Relaxed surfaces of LaCo2B2 (I4/mmm)

Miller indices refer to the conventional cell with roughly a = 3.6 Å, c = 10.2 Å. A slab's termination, or an adsorbate's site, needn't be the most stable one. Unless it was free, the lattice is the bulk crystal's, which may come from another functional.

A (100) slab (10 B, 10 Co and 5 La atoms), relaxed in r2SCAN:
25
Lattice="3.5804 0 0 0 10.2902 0 0 0 22.8007" pbc="T T F"
La 0 0 7.487
B 0 2.875 7.746
B 0 7.416 7.746
Co 1.79 2.287 7.948
Co 1.79 8.003 7.948
La 1.79 5.145 9.368
B 1.79 1.763 9.738
Co 0 2.545 9.663
Co 0 7.745 9.663
B 1.79 8.527 9.738
La 0 0 11.4
Co 1.79 2.72 11.4
B 0 3.564 11.4
B 0 6.727 11.4
Co 1.79 7.57 11.4
B 1.79 1.763 13.063
Co 0 2.545 13.137
Co 0 7.745 13.137
B 1.79 8.527 13.063
La 1.79 5.145 13.433
Co 1.79 2.287 14.852
Co 1.79 8.003 14.852
B 0 2.875 15.055
B 0 7.416 15.055
La 0 0 15.313

A (100) slab with H2O added as an adsorbate (20 B, 20 Co, 2 H, 10 La and 1 O atoms), relaxed in r2SCAN with the first 30 atoms held:
53
Lattice="7.1607 0 0 0 10.2902 0 0 0 22.8007" pbc="T T F"
La 0 0 6.237
La 3.58 0 6.237
B 0 2.875 6.496
B 3.58 2.875 6.496
B 0 7.416 6.496
B 3.58 7.416 6.496
Co 1.79 2.287 6.698
Co 5.371 2.287 6.698
Co 1.79 8.003 6.698
Co 5.371 8.003 6.698
La 1.79 5.145 8.118
La 5.371 5.145 8.118
Co 0 2.545 8.413
Co 3.58 2.545 8.413
Co 0 7.745 8.413
Co 3.58 7.745 8.413
B 1.79 1.763 8.488
B 5.371 1.763 8.488
B 1.79 8.527 8.488
B 5.371 8.527 8.488
La 0 0 10.15
La 3.58 0 10.15
Co 1.79 2.72 10.15
Co 5.371 2.72 10.15
B 0 3.564 10.15
B 3.58 3.564 10.15
B 0 6.727 10.15
B 3.58 6.727 10.15
Co 1.79 7.57 10.15
Co 5.371 7.57 10.15
B 1.791 1.773 11.803
B 5.37 1.774 11.81
B 1.789 8.531 11.825
B 5.371 8.524 11.831
Co 3.584 2.552 11.898
Co 7.158 2.552 11.898
Co 3.582 7.742 11.883
Co 7.158 7.74 11.877
La 1.792 5.105 12.182
La 5.371 5.093 12.18
Co 5.371 2.209 13.612
Co 1.792 2.289 13.586
Co 1.787 7.898 13.591
Co 5.374 7.916 13.608
B 3.585 7.322 13.772
B 7.156 7.294 13.752
B 3.585 2.79 13.861
B 7.159 2.781 13.866
La 0.026 10.259 14.08
La 3.556 10.266 14.096
H 1.791 1.497 15.816
O 1.787 0.565 16.18
H 1.773 0.612 17.143

A (100) slab with NH3 added as an adsorbate (20 B, 20 Co, 3 H, 10 La and 1 N atoms), relaxed in r2SCAN with the first 30 atoms held:
54
Lattice="7.1607 0 0 0 10.2902 0 0 0 22.8007" pbc="T T F"
La 0 0 6.237
La 3.58 0 6.237
B 0 2.875 6.496
B 3.58 2.875 6.496
B 0 7.416 6.496
B 3.58 7.416 6.496
Co 1.79 2.287 6.698
Co 5.371 2.287 6.698
Co 1.79 8.003 6.698
Co 5.371 8.003 6.698
La 1.79 5.145 8.118
La 5.371 5.145 8.118
Co 0 2.545 8.413
Co 3.58 2.545 8.413
Co 0 7.745 8.413
Co 3.58 7.745 8.413
B 1.79 1.763 8.488
B 5.371 1.763 8.488
B 1.79 8.527 8.488
B 5.371 8.527 8.488
La 0 0 10.15
La 3.58 0 10.15
Co 1.79 2.72 10.15
Co 5.371 2.72 10.15
B 0 3.564 10.15
B 3.58 3.564 10.15
B 0 6.727 10.15
B 3.58 6.727 10.15
Co 1.79 7.57 10.15
Co 5.371 7.57 10.15
B 1.79 1.769 11.816
B 5.371 1.767 11.816
B 1.795 8.525 11.823
B 5.367 8.526 11.823
Co 0 2.556 11.889
Co 3.58 2.551 11.895
Co 0 7.739 11.893
Co 3.581 7.735 11.881
La 1.79 5.131 12.182
La 5.37 5.131 12.182
Co 1.786 2.298 13.605
Co 5.374 2.296 13.605
Co 1.798 7.949 13.606
Co 5.364 7.951 13.606
B 3.581 2.834 13.846
B 7.159 2.898 13.803
B 3.581 7.331 13.775
B 0 7.395 13.809
La 3.581 10.261 13.965
La 0.002 0.028 14.117
H 6.407 1.522 16.638
N 7.152 0.829 16.696
H 0.842 1.374 16.803
H 7.017 0.277 17.535

A (100) slab with NH3 added as an adsorbate (20 B, 20 Co, 3 H, 10 La and 1 N atoms), relaxed in r2SCAN with the first 30 atoms held:
54
Lattice="7.1607 0 0 0 10.2902 0 0 0 22.8007" pbc="T T F"
La 0 0 6.237
La 3.58 0 6.237
B 0 2.875 6.496
B 3.58 2.875 6.496
B 0 7.416 6.496
B 3.58 7.416 6.496
Co 1.79 2.287 6.698
Co 5.371 2.287 6.698
Co 1.79 8.003 6.698
Co 5.371 8.003 6.698
La 1.79 5.145 8.118
La 5.371 5.145 8.118
Co 0 2.545 8.413
Co 3.58 2.545 8.413
Co 0 7.745 8.413
Co 3.58 7.745 8.413
B 1.79 1.763 8.488
B 5.371 1.763 8.488
B 1.79 8.527 8.488
B 5.371 8.527 8.488
La 0 0 10.15
La 3.58 0 10.15
Co 1.79 2.72 10.15
Co 5.371 2.72 10.15
B 0 3.564 10.15
B 3.58 3.564 10.15
B 0 6.727 10.15
B 3.58 6.727 10.15
Co 1.79 7.57 10.15
Co 5.371 7.57 10.15
B 1.789 1.769 11.821
B 5.372 1.767 11.82
B 1.789 8.522 11.821
B 5.372 8.523 11.82
Co 0 2.554 11.89
Co 3.581 2.558 11.892
Co 0 7.736 11.89
Co 3.581 7.733 11.892
La 1.789 5.145 12.184
La 5.372 5.145 12.184
Co 1.789 2.323 13.608
Co 5.371 2.319 13.607
Co 1.789 7.967 13.608
Co 5.371 7.971 13.607
B 3.582 2.9 13.809
B 7.159 2.897 13.814
B 3.582 7.391 13.809
B 7.159 7.394 13.814
La 7.159 0 13.958
La 3.579 0 14.077
N 3.709 0 16.765
H 4.207 0.824 17.086
H 4.207 9.466 17.086
H 2.808 0 17.23

A (100) slab with NH3 added as an adsorbate (20 B, 20 Co, 3 H, 10 La and 1 N atoms), relaxed in r2SCAN with the first 30 atoms held:
54
Lattice="7.1607 0 0 0 10.2902 0 0 0 22.8007" pbc="T T F"
La 0 0 6.237
La 3.58 0 6.237
B 0 2.875 6.496
B 3.58 2.875 6.496
B 0 7.416 6.496
B 3.58 7.416 6.496
Co 1.79 2.287 6.698
Co 5.371 2.287 6.698
Co 1.79 8.003 6.698
Co 5.371 8.003 6.698
La 1.79 5.145 8.118
La 5.371 5.145 8.118
Co 0 2.545 8.413
Co 3.58 2.545 8.413
Co 0 7.745 8.413
Co 3.58 7.745 8.413
B 1.79 1.763 8.488
B 5.371 1.763 8.488
B 1.79 8.527 8.488
B 5.371 8.527 8.488
La 0 0 10.15
La 3.58 0 10.15
Co 1.79 2.72 10.15
Co 5.371 2.72 10.15
B 0 3.564 10.15
B 3.58 3.564 10.15
B 0 6.727 10.15
B 3.58 6.727 10.15
Co 1.79 7.57 10.15
Co 5.371 7.57 10.15
B 1.756 1.788 11.81
B 5.405 1.788 11.809
Co 3.58 2.511 11.91
Co 0 7.722 11.888
Co 3.58 7.717 11.881
B 1.793 8.502 11.857
B 5.367 8.502 11.857
Co 0 2.668 11.964
La 1.809 5.076 12.096
La 5.351 5.076 12.096
Co 1.772 2.103 13.627
Co 5.389 2.102 13.627
Co 1.795 7.77 13.604
Co 5.365 7.77 13.604
B 3.58 7.16 13.738
B 0 7.204 13.777
B 3.58 2.581 13.893
B 0 2.904 14.044
La 0.001 10.23 13.97
La 3.581 10.096 14.059
H 7.159 5.075 14.865
N 0 4.088 15.19
H 0.829 3.974 15.771
H 6.333 3.972 15.772
